Relaxed point defects in TiC (Fm-3m)

Each is one defect in a periodic cell, named by the atoms that it adds and removes. Nearby atoms may have rearranged, and its site needn't be the most stable one. Unless it was free, the lattice is the bulk crystal's, which may come from another functional.

O in place of one C atom (C35OTi36), relaxed in r2SCAN:
72
Lattice="0 -4.3277 8.6555 8.6555 0 4.3277 -4.3277 8.6555 0" pbc="T T T"
Ti 0.003 0.002 0.001
C -2.164 4.329 0.001
C 0.013 0.009 2.164
Ti 2.161 -0.046 2.162
C 4.317 0.008 2.164
Ti -0.046 2.162 2.167
O 2.164 2.164 2.164
Ti -2.173 4.326 2.163
C 0.011 4.32 2.164
C -2.161 6.504 2.164
Ti 0 6.492 2.164
C 0 -2.164 4.332
Ti 0.002 0.001 4.325
C 2.164 0.011 4.32
Ti 4.325 0.003 4.325
C 6.492 -0.001 4.327
C 0.009 2.164 4.314
C 4.32 2.164 4.317
Ti 6.492 2.164 4.328
C -2.164 4.332 4.328
Ti 0.001 4.325 4.325
C 2.164 4.314 4.319
Ti 4.325 4.325 4.326
Ti -2.163 6.483 4.326
C -0.001 6.492 4.329
Ti 2.165 6.501 4.329
C 4.328 6.492 4.328
Ti 2.162 2.167 4.374
Ti 0.002 -2.163 6.483
C 2.164 -2.161 6.504
C -0.001 -0.001 6.492
Ti 2.164 0 6.492
C 4.329 0.001 6.492
Ti 6.482 -0.001 6.492
C -2.166 2.166 6.49
Ti -0.001 2.165 6.501
C 2.164 2.161 6.479
Ti 4.326 2.163 6.5
C 6.504 2.164 6.489
Ti -2.16 4.321 6.486
C 0 4.328 6.492
Ti 2.16 4.334 6.497
C 4.332 4.328 6.492
Ti 0.001 6.491 6.482
C 2.166 6.49 6.493
Ti 4.321 6.486 6.488
Ti 2.166 -2.167 8.61
Ti 6.497 -2.16 8.649
C 0.008 -2.164 8.666
C 4.319 -2.164 8.669
Ti 0.003 -0.003 8.658
C 2.164 -0.011 8.663
Ti 4.325 -0.001 8.658
C 6.492 0 8.655
Ti -2.165 2.154 8.654
C 0.001 2.164 8.654
Ti 2.163 2.173 8.657
C 4.328 2.164 8.652
Ti 6.486 2.16 8.662
C -2.164 4.341 8.665
Ti -0.001 4.33 8.658
C 2.164 4.324 8.655
Ti 4.328 4.328 8.655
Ti 4.374 -2.162 10.817
C 6.479 -2.164 10.822
Ti 2.167 0.046 10.821
C 4.314 -0.009 10.819
Ti 6.501 0.001 10.819
C 2.161 2.151 10.819
Ti 4.334 2.169 10.823
Ti 2.173 4.329 10.821
C 4.324 4.327 10.819

Si in place of one C atom (C35SiTi36), relaxed in r2SCAN:
72
Lattice="0 -4.3277 8.6555 8.6555 0 4.3277 -4.3277 8.6555 0" pbc="T T T"
Ti 2.162 -0.16 2.162
C -0.01 -0.013 2.165
Ti -0.158 2.162 2.17
Si 2.167 2.166 2.165
Ti -2.174 4.329 2.164
C -0.01 4.341 2.166
C -2.162 6.463 2.164
Ti 0.004 6.494 2.165
C 0.002 -2.165 4.331
Ti 0 0 4.33
C 2.166 -0.011 4.34
Ti 4.332 0.001 4.33
C 6.495 -0.002 4.329
C -0.012 2.166 4.342
C 4.343 2.167 4.342
Ti 6.495 2.166 4.329
C -2.163 4.331 4.33
Ti 0.002 4.33 4.332
C 2.168 4.343 4.344
Ti 4.332 4.333 4.33
Ti -2.159 6.48 4.328
C 0.004 6.493 4.333
Ti 2.169 6.506 4.344
C 4.331 6.494 4.329
Ti 2.164 2.171 4.491
Ti 0.004 -2.161 6.479
C 2.168 -2.164 6.463
C -0.001 0.002 6.493
Ti 2.167 0.002 6.493
C 4.336 0.002 6.493
Ti 6.482 -0.013 6.494
C -2.161 2.167 6.492
Ti -0.011 2.167 6.506
C 2.166 2.168 6.523
Ti 4.331 2.165 6.507
C 6.465 2.165 6.495
Ti -2.157 4.314 6.481
C 0.004 4.33 6.493
Ti 2.164 4.345 6.504
C 4.333 4.331 6.496
Ti 0.018 6.492 6.48
C 2.168 6.493 6.494
Ti 4.316 6.482 6.49
Ti 2.171 -2.167 8.495
C -0.008 -2.163 8.644
C 4.346 -2.162 8.643
Ti 6.507 -2.159 8.641
C 2.169 0.015 8.645
Ti -2.162 2.153 8.642
C -2.161 4.316 8.642
C -2.161 0.006 8.657
Ti 0.003 0.003 8.656
Ti 4.334 0.003 8.656
C 6.495 0.002 8.657
C 0.003 2.166 8.652
Ti 2.166 2.18 8.657
C 4.333 2.169 8.655
Ti 6.484 2.163 8.672
Ti -4.325 4.327 8.655
Ti 0.005 4.329 8.654
C 2.171 4.328 8.655
Ti 4.331 4.33 8.657
Ti 4.493 -2.159 10.816
C 6.525 -2.161 10.819
C 4.345 0.017 10.82
Ti 6.508 0.017 10.819
Ti 2.172 0.164 10.824
C 2.169 2.196 10.821
Ti 4.347 2.177 10.823
C 0.017 4.318 10.819
Ti 2.181 4.33 10.822
C 4.33 4.328 10.817

P in place of one C atom (C35PTi36), relaxed in r2SCAN:
72
Lattice="0 -4.3277 8.6555 8.6555 0 4.3277 -4.3277 8.6555 0" pbc="T T T"
Ti 2.163 -0.133 2.162
C -0.01 -0.013 2.165
Ti -0.132 2.162 2.169
P 2.167 2.166 2.165
Ti -2.172 4.329 2.165
C -0.01 4.342 2.166
C -2.162 6.465 2.163
Ti 0.004 6.494 2.165
C 0.002 -2.165 4.33
Ti -0.002 -0.002 4.332
C 2.166 -0.011 4.341
Ti 4.334 -0.001 4.332
C 6.495 -0.001 4.329
C -0.011 2.166 4.343
C 4.343 2.167 4.342
Ti 6.495 2.166 4.329
C -2.163 4.33 4.33
Ti -0.001 4.333 4.334
C 2.167 4.343 4.344
Ti 4.334 4.335 4.333
Ti -2.16 6.482 4.328
C 0.004 6.493 4.332
Ti 2.169 6.504 4.341
C 4.331 6.494 4.329
Ti 2.164 2.17 4.464
Ti 0.004 -2.161 6.481
C 2.169 -2.163 6.464
C 0 0.002 6.493
Ti 2.167 0.002 6.493
C 4.334 0.002 6.493
Ti 6.485 -0.01 6.494
C -2.161 2.167 6.492
Ti -0.008 2.167 6.503
C 2.166 2.167 6.521
Ti 4.33 2.165 6.504
C 6.467 2.164 6.494
Ti -2.158 4.318 6.483
C 0.003 4.33 6.493
Ti 2.165 4.342 6.502
C 4.332 4.331 6.496
Ti 0.015 6.492 6.483
C 2.168 6.493 6.494
Ti 4.319 6.484 6.491
Ti 2.171 -2.166 8.522
C -0.009 -2.163 8.643
C 4.346 -2.162 8.643
Ti 6.505 -2.16 8.645
C 2.168 0.015 8.645
Ti -2.162 2.156 8.645
C -2.16 4.316 8.642
C -2.161 0.005 8.656
Ti 0 0.005 8.653
Ti 4.336 0.006 8.654
C 6.495 0.002 8.657
C 0.003 2.166 8.654
Ti 2.167 2.177 8.658
C 4.332 2.169 8.656
Ti 6.485 2.164 8.669
Ti 0.008 4.327 8.652
C 2.17 4.329 8.656
Ti 4.331 4.33 8.657
Ti 4.466 -2.158 10.817
C 6.523 -2.16 10.819
C 4.345 0.017 10.821
Ti 6.505 0.014 10.819
Ti 2.171 0.137 10.824
C 2.169 2.194 10.822
Ti 4.343 2.175 10.823
C 0.017 4.318 10.819
Ti 2.179 4.331 10.821
C 4.33 4.329 10.818
Ti 4.328 4.325 12.98

B in place of one C atom (BC35Ti36), relaxed in r2SCAN:
72
Lattice="0 -4.3277 8.6555 8.6555 0 4.3277 -4.3277 8.6555 0" pbc="T T T"
Ti 0.001 0.001 0.001
C -2.164 4.33 0
C -0.005 -0.006 2.164
Ti 2.163 -0.044 2.164
Ti -0.044 2.164 2.165
B 2.164 2.164 2.164
Ti -2.167 4.329 2.164
C -0.005 4.332 2.164
C -2.164 6.49 2.165
Ti 0 6.492 2.164
C -0.001 -2.165 4.329
Ti 0.001 0.001 4.327
C 2.164 -0.005 4.332
Ti 4.327 0.001 4.327
C 6.492 -0.002 4.328
C -0.006 2.164 4.332
C 4.332 2.164 4.333
Ti 6.492 2.164 4.328
C -2.165 4.329 4.328
Ti 0.001 4.327 4.327
C 2.164 4.332 4.333
Ti 4.327 4.327 4.327
Ti -2.164 6.488 4.329
C 0 6.491 4.33
Ti 2.164 6.495 4.332
C 4.328 6.492 4.328
Ti 2.164 2.165 4.372
Ti -0.001 -2.164 6.488
C 2.163 -2.164 6.49
C -0.002 0 6.491
Ti 2.164 0 6.492
C 4.33 0 6.492
Ti 6.489 -0.004 6.492
C -2.164 2.164 6.491
Ti -0.004 2.164 6.495
C 2.165 2.164 6.493
Ti 4.329 2.164 6.495
C 6.49 2.165 6.492
Ti -2.163 4.323 6.49
C 0 4.328 6.492
Ti 2.163 4.333 6.494
C 4.329 4.328 6.493
Ti 0.004 6.491 6.489
C 2.164 6.491 6.492
Ti 4.323 6.49 6.491
Ti 2.164 -2.165 8.612
C -2.164 4.323 8.65
C -0.005 -2.164 8.651
C 4.333 -2.164 8.651
Ti 6.494 -2.163 8.65
Ti 0.001 -0.001 8.656
C 2.164 0.005 8.651
Ti 4.327 -0.001 8.657
C 6.492 0 8.655
Ti -2.164 2.161 8.651
C 0 2.164 8.653
Ti 2.164 2.167 8.654
C 4.328 2.165 8.654
Ti 6.49 2.163 8.661
Ti -0.001 4.329 8.656
C 2.165 4.326 8.655
Ti 4.328 4.328 8.655
Ti 4.372 -2.164 10.819
C 6.493 -2.165 10.819
Ti 2.165 0.044 10.819
C 4.332 0.006 10.819
Ti 6.495 0.004 10.819
C 2.164 2.165 10.818
Ti 4.333 2.166 10.82
C 0.005 4.323 10.819
Ti 2.167 4.327 10.82
C 4.326 4.327 10.818

As in place of one C atom (AsC35Ti36), relaxed in r2SCAN:
72
Lattice="0 -4.3277 8.6555 8.6555 0 4.3277 -4.3277 8.6555 0" pbc="T T T"
Ti 2.161 -0.171 2.159
C -0.013 -0.016 2.165
Ti -0.17 2.16 2.171
As 2.167 2.166 2.165
Ti -2.176 4.326 2.164
C -0.012 4.343 2.167
C -2.163 6.455 2.162
Ti 0.004 6.494 2.165
Ti -0.002 -0.003 4.332
C 2.166 -0.014 4.343
Ti 4.334 0 4.331
C 6.495 -0.001 4.329
C -0.015 2.166 4.346
C 4.345 2.167 4.345
Ti 6.495 2.166 4.329
C -2.164 4.33 4.33
Ti -0.001 4.333 4.334
C 2.167 4.346 4.347
Ti 4.334 4.335 4.334
C -4.325 6.49 4.329
Ti -2.159 6.478 4.325
C 0.004 6.493 4.332
Ti 2.169 6.508 4.344
C 4.331 6.493 4.329
Ti 2.161 2.172 4.502
Ti 0.007 -2.161 6.477
C 2.17 -2.164 6.454
C 0 0.002 6.493
Ti 2.167 0.002 6.493
C 4.334 0.002 6.493
Ti 6.481 -0.013 6.495
C -2.161 2.167 6.492
Ti -0.012 2.168 6.507
C 2.165 2.168 6.532
Ti 4.328 2.165 6.508
C 6.456 2.163 6.495
Ti -2.157 4.314 6.48
C 0.003 4.33 6.493
Ti 2.164 4.346 6.506
C 4.332 4.331 6.496
Ti 0.019 6.492 6.479
C 2.168 6.493 6.494
Ti 4.315 6.48 6.49
Ti 2.173 -2.168 8.484
C -0.01 -2.164 8.641
C 4.349 -2.162 8.64
Ti 6.508 -2.159 8.641
C 2.169 0.018 8.643
Ti -2.162 2.152 8.641
C -2.16 4.313 8.639
C -2.161 0.005 8.657
Ti 0.001 0.004 8.654
Ti 4.337 0.007 8.654
C 6.495 0.002 8.657
C 0.003 2.166 8.654
Ti 2.166 2.181 8.66
C 4.332 2.169 8.656
Ti 6.482 2.163 8.673
Ti 0.008 4.327 8.651
C 2.171 4.329 8.656
Ti 4.331 4.33 8.657
Ti 4.504 -2.156 10.815
C 6.534 -2.159 10.818
C 4.348 0.02 10.821
Ti 6.509 0.017 10.819
Ti 2.173 0.175 10.826
C 2.17 2.205 10.823
Ti 4.347 2.179 10.824
C 0.019 4.316 10.819
Ti 2.183 4.333 10.822
C 4.331 4.329 10.817
Ti 4.328 4.324 12.98

Cl in place of one C atom (C35ClTi36), relaxed in r2SCAN:
72
Lattice="0 -4.3277 8.6555 8.6555 0 4.3277 -4.3277 8.6555 0" pbc="T T T"
C -2.161 4.332 0.002
Ti 2.16 -0.186 2.16
C 0.007 0 2.165
Ti -0.185 2.16 2.173
Cl 2.167 2.166 2.165
Ti -2.184 4.324 2.162
C 0.005 4.329 2.166
C -2.16 6.465 2.161
Ti 0.003 6.494 2.165
C 0.002 -2.165 4.331
Ti 0.004 0.003 4.326
C 2.166 0.003 4.328
Ti 4.328 0.005 4.326
C 6.496 0 4.329
C 0.001 2.166 4.326
C 4.331 2.167 4.328
Ti 6.495 2.166 4.329
C -2.163 4.331 4.33
Ti 0.005 4.327 4.328
C 2.167 4.327 4.331
Ti 4.328 4.329 4.328
Ti -2.157 6.47 4.323
C 0.003 6.493 4.331
Ti 2.17 6.517 4.343
C 4.331 6.493 4.329
Ti 2.162 2.174 4.517
Ti 0.009 -2.158 6.469
C 2.172 -2.162 6.464
C 0.001 0.002 6.492
Ti 2.167 0.002 6.493
C 4.333 0.002 6.493
Ti 6.471 -0.012 6.495
C -2.162 2.167 6.492
Ti -0.01 2.168 6.516
C 2.163 2.166 6.522
Ti 4.326 2.162 6.517
C 6.466 2.162 6.493
Ti -2.153 4.31 6.474
C 0.003 4.33 6.493
Ti 2.16 4.349 6.511
C 4.333 4.331 6.496
Ti 0.017 6.491 6.469
C 2.169 6.492 6.494
Ti 4.312 6.475 6.486
Ti 2.173 -2.17 8.469
Ti 6.514 -2.155 8.638
Ti -2.163 2.142 8.643
Ti 0.006 -4.325 8.658
C 0.004 -2.163 8.658
C 4.334 -2.162 8.66
Ti 0.006 -0.001 8.66
C 2.168 0.001 8.657
Ti 4.33 0.001 8.66
C 6.495 0.002 8.657
C 0.004 2.166 8.655
Ti 2.164 2.19 8.662
C 4.332 2.169 8.655
Ti 6.477 2.159 8.676
C -2.161 4.333 8.654
Ti 0.002 4.332 8.658
C 2.17 4.328 8.656
Ti 4.331 4.33 8.657
C 4.33 -4.325 10.819
Ti 4.519 -2.157 10.813
C 6.524 -2.158 10.821
C 4.328 0.004 10.82
Ti 6.519 0.016 10.818
Ti 2.175 0.19 10.826
C 2.167 2.195 10.825
Ti 4.35 2.184 10.828
Ti 2.191 4.335 10.824
C 4.329 4.329 10.818

S in place of one C atom (C35STi36), relaxed in r2SCAN:
72
Lattice="0 -4.3277 8.6555 8.6555 0 4.3277 -4.3277 8.6555 0" pbc="T T T"
Ti 2.161 -0.142 2.16
C -0.003 -0.009 2.165
Ti -0.141 2.161 2.171
S 2.167 2.166 2.165
Ti -2.176 4.326 2.164
C -0.004 4.337 2.166
C -2.16 6.468 2.163
Ti 0.004 6.494 2.165
C 0.003 -2.165 4.331
Ti 0 -0.002 4.331
C 2.166 -0.006 4.336
Ti 4.333 0.001 4.33
C 6.495 -0.001 4.329
C -0.007 2.166 4.336
C 4.339 2.167 4.336
Ti 6.495 2.166 4.329
C -2.163 4.331 4.33
Ti 0 4.332 4.333
C 2.168 4.336 4.34
Ti 4.333 4.333 4.333
Ti -2.159 6.478 4.325
C 0.004 6.493 4.332
Ti 2.169 6.508 4.34
C 4.331 6.493 4.329
Ti 2.163 2.172 4.473
Ti 0.007 -2.16 6.477
C 2.17 -2.162 6.467
C 0.001 0.002 6.493
Ti 2.167 0.002 6.493
C 4.334 0.002 6.493
Ti 6.48 -0.009 6.494
C -2.162 2.168 6.491
Ti -0.007 2.167 6.508
C 2.165 2.166 6.518
Ti 4.328 2.164 6.508
C 6.47 2.163 6.493
Ti -2.156 4.315 6.481
C 0.003 4.33 6.493
Ti 2.163 4.344 6.505
C 4.333 4.33 6.496
Ti 0.014 6.492 6.478
C 2.169 6.492 6.495
Ti 4.317 6.482 6.489
Ti 2.172 -2.168 8.513
C -0.004 -2.163 8.649
C 4.342 -2.162 8.65
Ti 6.507 -2.158 8.642
C 2.168 0.009 8.649
Ti -2.162 2.151 8.646
C -2.161 4.323 8.646
C -2.161 0.004 8.657
Ti 0.002 0.003 8.655
Ti 4.335 0.006 8.655
C 6.495 0.002 8.657
C 0.003 2.166 8.654
Ti 2.166 2.181 8.66
C 4.332 2.168 8.655
Ti 6.483 2.162 8.671
Ti -4.326 4.326 8.653
Ti 0.007 4.328 8.653
C 2.17 4.328 8.656
Ti 4.331 4.33 8.657
Ti 4.475 -2.157 10.814
C 6.52 -2.159 10.821
C 4.338 0.012 10.82
Ti 6.51 0.013 10.819
Ti 2.174 0.146 10.825
C 2.167 2.191 10.823
Ti 4.346 2.178 10.825
C 0.011 4.322 10.82
Ti 2.183 4.333 10.822
C 4.329 4.329 10.818

N in place of one C atom (C35NTi36), relaxed in r2SCAN:
72
Lattice="0 -4.3277 8.6555 8.6555 0 4.3277 -4.3277 8.6555 0" pbc="T T T"
C -2.16 4.33 0.001
C 0.011 0.008 2.165
Ti 2.167 0.003 2.165
C 4.325 0.007 2.165
Ti 0.004 2.166 2.166
N 2.168 2.167 2.165
Ti -2.163 4.328 2.165
C 0.009 4.325 2.165
Ti 2.168 4.329 2.166
C -2.159 6.5 2.165
Ti 0.003 6.494 2.165
C 0.004 -2.161 4.33
Ti 0.004 0.002 4.329
C 2.168 0.008 4.324
Ti 4.331 0.003 4.328
C 6.495 0.002 4.329
Ti -2.161 2.165 4.33
C 0.009 2.166 4.322
Ti 2.167 2.167 4.329
C 4.326 2.165 4.323
Ti 6.495 2.166 4.329
C -2.16 4.331 4.329
Ti 0.003 4.329 4.329
C 2.167 4.322 4.323
Ti 4.331 4.329 4.329
Ti -2.16 6.491 4.328
C 0.003 6.494 4.329
Ti 2.167 6.496 4.328
C 4.331 6.493 4.329
Ti 0.005 -2.162 6.491
C 2.167 -2.16 6.5
Ti 4.33 -2.162 6.49
C 0.003 0.002 6.493
Ti 2.167 0.002 6.493
C 4.331 0.002 6.493
Ti 6.493 0.003 6.493
C -2.161 2.167 6.492
Ti 0.005 2.166 6.495
C 2.167 2.164 6.486
Ti 4.33 2.166 6.495
C 6.502 2.166 6.491
Ti -2.159 4.329 6.492
C 0.003 4.33 6.493
Ti 2.166 4.331 6.494
C 4.332 4.329 6.492
C 2.168 6.493 6.494
Ti 4.33 6.493 6.491
Ti 0.004 -4.326 8.657
C 0.008 -2.162 8.663
Ti 2.168 -2.162 8.657
C 4.326 -2.162 8.664
Ti 6.496 -2.161 8.656
Ti 0.004 0.001 8.657
C 2.167 -0.004 8.662
Ti 4.331 0.002 8.657
C 6.495 0.002 8.657
Ti -2.16 2.163 8.658
C 0.003 2.166 8.657
Ti 2.167 2.168 8.658
C 4.331 2.165 8.655
C -2.161 4.337 8.662
Ti 0.004 4.33 8.657
C 2.167 4.328 8.657
Ti 4.331 4.33 8.657
Ti 4.331 -2.161 10.82
C 6.489 -2.162 10.822
C 4.324 -0.004 10.82
Ti 6.498 0.001 10.821
C 2.166 2.159 10.82
Ti 4.332 2.167 10.822
Ti 2.169 4.331 10.821
C 4.33 4.33 10.821

Se in place of one C atom (C35SeTi36), relaxed in r2SCAN:
72
Lattice="0 -4.3277 8.6555 8.6555 0 4.3277 -4.3277 8.6555 0" pbc="T T T"
Ti 2.158 -0.187 2.158
C -0.009 -0.014 2.165
Ti -0.185 2.158 2.174
Se 2.167 2.166 2.165
Ti -2.181 4.323 2.163
C -0.009 4.34 2.167
C -2.161 6.452 2.161
Ti 0.003 6.494 2.165
Ti -0.001 -0.003 4.331
C 2.165 -0.01 4.34
Ti 4.332 0.001 4.33
C 6.495 -0.001 4.329
C -0.013 2.166 4.341
C 4.342 2.167 4.341
Ti 6.495 2.166 4.329
C -2.164 4.33 4.329
Ti -0.001 4.332 4.333
C 2.167 4.342 4.345
Ti 4.333 4.334 4.333
C -4.325 6.49 4.33
Ti -2.158 6.473 4.322
C 0.004 6.493 4.331
Ti 2.169 6.513 4.344
C 4.331 6.493 4.329
Ti 2.16 2.175 4.518
Ti 0.01 -2.16 6.472
C 2.171 -2.163 6.452
C 0.001 0.002 6.493
Ti 2.167 0.002 6.493
C 4.334 0.002 6.493
Ti 6.476 -0.013 6.495
C -2.162 2.167 6.491
Ti -0.012 2.168 6.512
C 2.163 2.167 6.534
Ti 4.325 2.164 6.513
C 6.454 2.162 6.494
Ti -2.155 4.311 6.477
C 0.003 4.33 6.493
Ti 2.162 4.348 6.509
C 4.332 4.33 6.497
Ti 0.019 6.492 6.474
C 2.169 6.492 6.494
Ti 4.313 6.478 6.487
Ti 2.175 -2.171 8.468
C -0.007 -2.164 8.645
C 4.347 -2.162 8.645
Ti 6.511 -2.157 8.638
C 2.169 0.014 8.646
Ti -2.162 2.147 8.642
C -2.161 4.317 8.641
C -2.161 0.004 8.657
Ti 0.003 0.003 8.656
Ti 4.336 0.006 8.654
C 6.495 0.002 8.657
C 0.003 2.166 8.654
Ti 2.165 2.186 8.663
C 4.332 2.169 8.656
Ti 6.479 2.16 8.675
Ti -4.327 4.325 8.652
Ti 0.008 4.327 8.652
C 2.171 4.329 8.656
Ti 4.331 4.33 8.657
Ti 4.52 -2.155 10.812
C 6.536 -2.158 10.819
C 4.343 0.018 10.821
Ti 6.514 0.017 10.819
Ti 2.176 0.191 10.828
C 2.169 2.207 10.824
Ti 4.35 2.182 10.826
C 0.015 4.319 10.819
Ti 2.188 4.336 10.823
C 4.33 4.329 10.817
